Relaxed structures from a DFT study of O on N's site next to interstitial H in Si2N2O (Cmc21)

They can include metastable forms and reference structures, such as a clean host or a free molecule. Learned potentials proposed many of the starting structures, and made any amorphous part.

A periodic cell (HN63O33Si64), relaxed in HSE06:
161
Lattice="-4.4433 -8.2584 -9.7141 4.4433 8.2584 -9.7141 13.33 2.7528 0" pbc="T T T"
N 1.958 -0.659 -17.774
N 6.398 2.092 -17.766
N 11.39 2.062 -17.743
O 8.891 1.142 -17.269
O 13.32 3.902 -17.236
Si 1.566 0.838 -17.007
Si 7.317 0.846 -17.017
Si 10.458 0.822 -16.998
Si 11.747 3.581 -17
N 2.346 -2.049 -15.368
N 1.93 0.692 -15.331
N 6.971 0.722 -15.335
N 10.811 0.685 -15.321
N 2.497 3.416 -15.328
N 6.376 3.45 -15.331
N 11.348 3.443 -15.333
O 8.9 -1.161 -14.811
O -0.058 -1.103 -14.779
O 4.447 1.593 -14.818
O 8.876 4.358 -14.802
Si 1.512 -0.798 -14.571
Si 7.341 -0.794 -14.603
Si 10.469 -0.829 -14.566
Si 2.873 1.912 -14.572
Si 6.016 1.936 -14.581
Si 11.702 1.945 -14.56
Si 7.307 4.683 -14.572
Si 10.445 4.689 -14.569
N 6.293 -3.547 -12.87
N 2.498 -3.428 -12.923
N 1.927 -0.68 -12.903
N 6.908 -0.722 -12.946
N 10.852 -0.674 -12.897
N 2.495 2.055 -12.897
N 6.392 2.063 -12.908
N 11.33 2.091 -12.888
N 6.927 4.827 -12.9
N 10.831 4.835 -12.897
N 15.291 7.549 -12.893
O 0.015 -4.37 -12.391
O 4.429 -1.604 -12.385
O 8.862 1.091 -12.391
O 4.447 3.877 -12.37
O 13.315 3.894 -12.373
O 8.882 6.654 -12.382
Si 1.59 -4.679 -12.156
Si 5.993 -1.988 -12.195
Si 2.858 -1.918 -12.151
Si 7.285 0.789 -12.165
Si -1.56 -4.673 -12.142
Si 1.56 0.824 -12.138
Si 10.441 0.824 -12.135
Si 2.876 3.556 -12.133
Si 6.023 3.57 -12.143
Si 11.739 3.589 -12.129
Si 7.31 6.334 -12.143
Si 10.454 6.339 -12.137
N 6.952 -4.851 -10.45
N -1.945 -4.816 -10.472
N 1.959 -4.821 -10.483
N 2.48 -2.072 -10.478
N 6.409 -2.101 -10.514
N 1.94 0.673 -10.467
N 6.91 0.655 -10.494
N 10.822 0.691 -10.463
N 2.487 3.416 -10.464
N 6.405 3.423 -10.473
N 11.376 3.447 -10.452
N 6.94 6.186 -10.473
N 10.833 6.192 -10.464
N 11.377 8.945 -10.477
N 15.305 8.915 -10.454
O 0.002 -6.641 -9.955
O 4.443 -3.896 -9.959
O 8.885 -1.146 -9.959
O 4.456 7.103 -9.95
O -0.016 -1.144 -9.941
O 4.437 1.606 -9.932
O 8.89 4.368 -9.938
O 13.328 7.114 -9.94
Si -1.572 -6.326 -9.717
Si 1.575 -6.324 -9.723
Si 2.872 -3.575 -9.72
Si 6.021 -3.592 -9.729
Si 1.558 -0.832 -9.71
Si 7.304 -0.848 -9.738
Si 10.456 -0.824 -9.714
Si 2.86 1.913 -9.703
Si 6.016 1.913 -9.722
Si 11.742 1.936 -9.698
Si 7.315 4.678 -9.716
Si 10.461 4.691 -9.688
Si 6.025 7.437 -9.723
Si 11.754 7.441 -9.717
Si 14.904 7.416 -9.702
Si 16.216 10.164 -9.696
N 6.387 -3.435 -8.053
N 6.932 -0.689 -8.061
N 6.414 2.067 -8.055
N 11.357 7.603 -8.059
N -1.955 -6.18 -8.048
N 2.489 -3.422 -8.048
N 1.93 -0.675 -8.036
N 10.837 -0.682 -8.043
N 2.461 2.069 -8.037
N 11.36 2.084 -8.028
N 6.934 4.837 -8.048
N 10.823 4.847 -8.006
N 15.285 7.571 -8.032
O -0.004 -4.356 -7.53
O 4.439 -1.6 -7.541
O 8.892 1.131 -7.502
O 4.449 3.866 -7.528
O 13.288 3.89 -7.419
O 8.877 6.686 -7.44
Si -1.575 -4.679 -7.286
Si 1.569 -4.665 -7.292
Si 2.867 -1.915 -7.29
Si 6.01 -1.928 -7.297
Si 1.544 0.829 -7.266
Si 7.317 0.813 -7.295
Si 10.466 0.818 -7.273
Si 2.872 3.571 -7.282
Si 6.029 3.575 -7.3
Si 7.292 6.352 -7.284
Si 10.455 6.364 -7.273
Si 11.7 3.584 -7.22
O 10.941 6.34 -5.717
N 2.511 -2.065 -5.614
N 6.382 -2.069 -5.621
N 10.861 0.632 -5.606
N 1.975 0.684 -5.606
N 6.94 0.671 -5.623
N 11.276 3.35 -5.576
N 2.509 3.438 -5.608
N 6.427 3.428 -5.629
O 8.845 4.764 -5.264
O 8.884 -1.162 -5.084
O 0.033 -1.146 -5.13
O 4.465 1.622 -5.088
Si 1.599 -0.821 -4.858
Si 7.31 -0.834 -4.858
Si 2.891 1.931 -4.853
Si 6.042 1.927 -4.862
Si 11.796 1.862 -4.852
Si 7.253 4.75 -4.899
Si 10.46 -0.86 -4.847
Si 10.011 3.92 -4.53
H 9.25 2.753 -4.088
N 1.946 -0.675 -3.182
N 6.931 -0.679 -3.187
N 11.462 2.018 -3.158
N 2.505 2.078 -3.184
N 6.43 2.075 -3.194
O 13.333 3.934 -2.662
O 8.915 1.09 -2.623
Si 1.577 0.84 -2.432
Si 7.329 0.821 -2.427
Si 10.494 0.793 -2.41
Si 11.78 3.555 -2.403
N 1.954 0.687 -0.764

A periodic cell (HN63O33Si64), relaxed in DD-r2SCAN (31.1% exact exchange):
161
Lattice="-4.4162 -8.2106 -9.6588 4.4162 8.2106 -9.6588 13.2486 2.7369 0" pbc="T T T"
N 1.945 -0.657 -17.673
N 6.358 2.075 -17.664
N 11.329 2.048 -17.642
O 8.841 1.135 -17.175
O 13.242 3.881 -17.142
Si 1.559 0.833 -16.911
Si 7.277 0.839 -16.92
Si 10.397 0.817 -16.902
Si 11.68 3.561 -16.904
N 2.336 -2.035 -15.281
N 1.916 0.69 -15.243
N 6.938 0.715 -15.246
N 10.742 0.682 -15.233
N 2.493 3.397 -15.24
N 6.337 3.429 -15.243
N 11.286 3.424 -15.245
O 8.851 -1.16 -14.731
O -0.056 -1.098 -14.699
O 4.424 1.579 -14.738
O 8.826 4.33 -14.722
Si 1.504 -0.793 -14.488
Si 7.303 -0.795 -14.52
Si 10.409 -0.826 -14.484
Si 2.861 1.899 -14.49
Si 5.983 1.921 -14.499
Si 11.633 1.932 -14.478
Si 7.266 4.654 -14.49
Si 10.384 4.661 -14.487
N 6.876 -0.721 -12.871
N 6.254 -3.529 -12.799
N 2.495 -3.41 -12.85
N 1.913 -0.679 -12.829
N 10.786 -0.673 -12.823
N 2.489 2.04 -12.823
N 6.352 2.047 -12.834
N 11.268 2.077 -12.814
N 6.894 4.796 -12.826
N 10.763 4.805 -12.823
N 15.198 7.502 -12.819
O 0.021 -4.343 -12.326
O 4.406 -1.592 -12.319
O 8.813 1.084 -12.326
O 4.424 3.856 -12.304
O 13.238 3.873 -12.307
O 8.831 6.617 -12.316
Si 1.586 -4.652 -12.088
Si -1.544 -4.646 -12.074
Si 5.96 -1.976 -12.127
Si 2.846 -1.907 -12.083
Si 1.553 0.819 -12.069
Si 7.246 0.784 -12.096
Si 10.381 0.819 -12.066
Si 2.864 3.535 -12.065
Si 5.99 3.549 -12.075
Si 11.672 3.569 -12.061
Si 7.27 6.297 -12.076
Si 10.394 6.302 -12.069
N 6.37 -2.088 -10.454
N -1.922 -4.787 -10.412
N 1.947 -4.792 -10.423
N 6.918 -4.821 -10.391
N 2.474 -2.059 -10.418
N 1.928 0.67 -10.407
N 6.877 0.652 -10.433
N 10.755 0.688 -10.403
N 2.481 3.397 -10.404
N 6.365 3.404 -10.413
N 11.316 3.428 -10.392
N 6.907 6.151 -10.414
N 10.766 6.157 -10.404
N 11.317 8.893 -10.415
N 15.212 8.864 -10.394
O 0.006 -6.606 -9.902
O 4.421 -3.876 -9.908
O -0.012 -1.14 -9.889
O 8.835 -1.143 -9.907
O 4.414 1.593 -9.88
O 8.84 4.34 -9.886
O 4.433 7.061 -9.898
O 13.251 7.07 -9.886
Si -1.557 -6.291 -9.663
Si 1.569 -6.29 -9.668
Si 2.859 -3.556 -9.665
Si 5.988 -3.573 -9.675
Si 1.552 -0.828 -9.656
Si 7.265 -0.846 -9.684
Si 10.396 -0.821 -9.66
Si 5.984 1.9 -9.668
Si 7.275 4.65 -9.662
Si 5.992 7.394 -9.669
Si 11.687 7.396 -9.661
Si 2.848 1.9 -9.649
Si 11.675 1.923 -9.643
Si 10.4 4.662 -9.634
Si 14.817 7.371 -9.647
Si 16.122 10.104 -9.642
N -1.934 -6.147 -8.002
N 2.484 -3.406 -8.002
N 6.346 -3.418 -8.007
N 1.917 -0.674 -7.989
N 6.899 -0.688 -8.015
N 10.771 -0.681 -7.997
N 2.456 2.055 -7.99
N 6.375 2.053 -8.009
N 11.301 2.069 -7.981
N 6.901 4.808 -8.002
N 10.755 4.815 -7.96
N 15.193 7.524 -7.985
N 11.296 7.554 -8.01
O 0.001 -4.329 -7.492
O 4.416 -1.589 -7.502
O 8.843 1.125 -7.463
O 4.428 3.845 -7.488
O 13.211 3.87 -7.38
O 8.826 6.649 -7.396
Si 1.563 -4.639 -7.251
Si 5.977 -1.917 -7.256
Si 7.278 0.808 -7.255
Si 5.998 3.554 -7.259
Si -1.559 -4.652 -7.245
Si 2.855 -1.905 -7.25
Si 1.539 0.825 -7.225
Si 10.407 0.813 -7.233
Si 2.861 3.55 -7.241
Si 11.634 3.564 -7.18
Si 7.251 6.316 -7.244
Si 10.393 6.324 -7.23
O 10.875 6.303 -5.682
N 2.504 -2.053 -5.582
N 6.343 -2.056 -5.589
N 10.796 0.63 -5.573
N 1.965 0.682 -5.574
N 6.908 0.667 -5.59
N 2.505 3.419 -5.575
N 6.393 3.409 -5.597
N 11.216 3.332 -5.543
O 8.795 4.74 -5.241
O 8.835 -1.159 -5.059
O 0.037 -1.139 -5.106
O 4.445 1.613 -5.063
Si 7.214 4.725 -4.874
Si 10.401 -0.857 -4.821
Si 1.593 -0.817 -4.831
Si 7.271 -0.831 -4.831
Si 11.729 1.85 -4.825
Si 2.881 1.919 -4.826
Si 6.013 1.914 -4.835
Si 9.954 3.904 -4.513
H 9.193 2.743 -4.08
N 1.933 -0.674 -3.164
N 6.898 -0.678 -3.168
N 2.5 2.063 -3.166
N 6.393 2.061 -3.175
N 11.4 2.004 -3.14
O 13.256 3.913 -2.652
O 8.866 1.082 -2.609
Si 1.57 0.836 -2.42
Si 7.291 0.816 -2.413
Si 10.435 0.788 -2.397
Si 11.713 3.534 -2.392
N 1.941 0.685 -0.76

A periodic cell (HN63O33Si64), relaxed in r2SCAN:
161
Lattice="-4.4423 -8.2515 -9.7119 4.4423 8.2515 -9.7119 13.327 2.7505 0" pbc="T T T"
N 1.949 -0.662 -17.767
N 6.387 2.084 -17.757
N 11.404 2.056 -17.735
O 8.893 1.159 -17.279
O 13.321 3.919 -17.245
Si 1.566 0.84 -17.003
Si 7.322 0.845 -17.012
Si 10.457 0.823 -16.994
Si 11.751 3.58 -16.996
N 2.356 -2.043 -15.362
N 1.919 0.696 -15.324
N 6.987 0.722 -15.327
N 10.798 0.688 -15.314
N 2.516 3.416 -15.321
N 6.366 3.449 -15.323
N 11.361 3.444 -15.326
O 8.903 -1.183 -14.82
O -0.057 -1.122 -14.789
O 4.45 1.568 -14.828
O 8.878 4.333 -14.812
Si 1.51 -0.799 -14.567
Si 7.348 -0.8 -14.599
Si 10.469 -0.832 -14.562
Si 2.88 1.906 -14.568
Si 6.017 1.93 -14.577
Si 11.704 1.94 -14.556
Si 7.311 4.675 -14.568
Si 10.443 4.682 -14.565
N 6.286 -3.547 -12.866
N 2.517 -3.429 -12.918
N 1.916 -0.685 -12.896
N 6.924 -0.726 -12.939
N 10.842 -0.678 -12.89
N 2.512 2.048 -12.891
N 6.382 2.056 -12.901
N 11.343 2.085 -12.881
N 6.943 4.818 -12.894
N 10.818 4.827 -12.89
N 15.28 7.537 -12.886
O 0.021 -4.348 -12.403
O 4.432 -1.583 -12.398
O 8.865 1.108 -12.402
O 4.451 3.893 -12.38
O 13.316 3.91 -12.383
O 8.884 6.668 -12.393
Si 1.593 -4.674 -12.154
Si 5.993 -1.984 -12.193
Si 7.29 0.789 -12.161
Si -1.552 -4.667 -12.139
Si 2.865 -1.914 -12.149
Si 1.561 0.825 -12.134
Si 10.441 0.825 -12.131
Si 2.883 3.554 -12.13
Si 6.023 3.568 -12.14
Si 11.743 3.588 -12.126
Si 7.315 6.33 -12.141
Si 10.453 6.335 -12.134
N -1.926 -4.809 -10.466
N 1.95 -4.814 -10.477
N 2.497 -2.067 -10.472
N 6.399 -2.097 -10.508
N 1.931 0.676 -10.461
N 6.926 0.657 -10.487
N 10.811 0.693 -10.457
N 2.504 3.416 -10.458
N 6.395 3.423 -10.467
N 6.956 6.184 -10.468
N 10.822 6.189 -10.457
N 11.39 8.939 -10.469
N 6.967 -4.844 -10.445
N 11.391 3.447 -10.445
N 15.296 8.909 -10.447
O 0.005 -6.656 -9.966
O 4.447 -3.915 -9.971
O -0.012 -1.165 -9.953
O 8.888 -1.167 -9.97
O 4.46 7.077 -9.961
O 4.44 1.583 -9.943
O 8.893 4.343 -9.949
O 13.329 7.088 -9.949
Si -1.565 -6.324 -9.715
Si 1.576 -6.323 -9.72
Si 2.878 -3.576 -9.718
Si 6.022 -3.592 -9.727
Si 7.31 -0.852 -9.736
Si 1.56 -0.835 -9.708
Si 10.455 -0.827 -9.712
Si 2.866 1.907 -9.7
Si 6.017 1.908 -9.72
Si 11.747 1.931 -9.695
Si 7.32 4.672 -9.714
Si 10.46 4.684 -9.686
Si 6.026 7.429 -9.721
Si 11.758 7.43 -9.713
Si 14.903 7.406 -9.699
Si 16.22 10.152 -9.694
N 6.948 -0.694 -8.056
N 11.372 7.59 -8.051
N -1.938 -6.179 -8.042
N 2.506 -3.425 -8.043
N 6.376 -3.437 -8.048
N 1.922 -0.679 -8.03
N 10.826 -0.686 -8.038
N 2.478 2.063 -8.031
N 6.405 2.061 -8.05
N 11.375 2.077 -8.022
N 6.949 4.83 -8.043
N 10.81 4.837 -8
N 15.274 7.56 -8.026
O 4.442 -1.58 -7.552
O 0 -4.333 -7.543
O 8.895 1.149 -7.512
O 4.454 3.881 -7.537
O 13.29 3.906 -7.429
O 8.879 6.7 -7.444
Si -1.567 -4.673 -7.284
Si 1.57 -4.66 -7.29
Si 2.874 -1.913 -7.288
Si 6.01 -1.925 -7.295
Si 1.546 0.83 -7.264
Si 7.323 0.813 -7.293
Si 10.467 0.818 -7.271
Si 2.88 3.57 -7.279
Si 6.032 3.573 -7.298
Si 7.295 6.35 -7.282
Si 10.453 6.358 -7.268
Si 11.704 3.583 -7.218
O 10.933 6.332 -5.708
N 2.528 -2.061 -5.609
N 6.372 -2.064 -5.616
N 10.852 0.634 -5.601
N 1.969 0.687 -5.601
N 6.957 0.672 -5.618
N 2.527 3.438 -5.602
N 6.424 3.427 -5.625
N 11.289 3.351 -5.571
O 8.85 4.762 -5.281
O 0.038 -1.163 -5.143
O 8.887 -1.183 -5.095
O 4.471 1.603 -5.099
Si 1.601 -0.823 -4.856
Si 7.316 -0.838 -4.856
Si 2.899 1.927 -4.851
Si 6.046 1.922 -4.861
Si 11.801 1.857 -4.851
Si 7.259 4.747 -4.899
Si 10.461 -0.864 -4.846
Si 10.012 3.92 -4.538
H 9.249 2.751 -4.106
N 1.937 -0.679 -3.178
N 6.946 -0.684 -3.182
N 11.475 2.011 -3.154
N 2.522 2.071 -3.18
N 6.424 2.069 -3.189
O 13.334 3.948 -2.676
O 8.919 1.101 -2.628
Si 1.577 0.841 -2.433
Si 7.335 0.821 -2.425
Si 10.495 0.792 -2.408
Si 11.784 3.553 -2.404
N 1.945 0.691 -0.761
